Relaxed surfaces of PdCu5Au6 (P4/mmm)

Miller indices refer to the conventional cell with roughly a = 2.9 Å, c = 21.9 Å. A slab's termination, or an adsorbate's site, needn't be the most stable one. Unless it was free, the lattice is the bulk crystal's, which may come from another functional.

A (001) slab (6 Au, 5 Cu and 1 Pd atoms), relaxed in r2SCAN with the first 6 atoms held:
12
Lattice="2.8706 0 0 0 2.8706 0 0 0 33.6899" pbc="T T F"
Au 0 0 12.813
Cu 1.435 1.435 14.557
Au 0 0 16.325
Cu 1.435 1.435 18.067
Pd 0 0 19.681
Cu 1.435 1.435 21.296
Au 1.435 1.435 7.139
Cu 0 0 8.855
Au 1.435 1.435 10.626
Au 0 0 23.038
Cu 1.435 1.435 24.825
Au 0 0 26.535
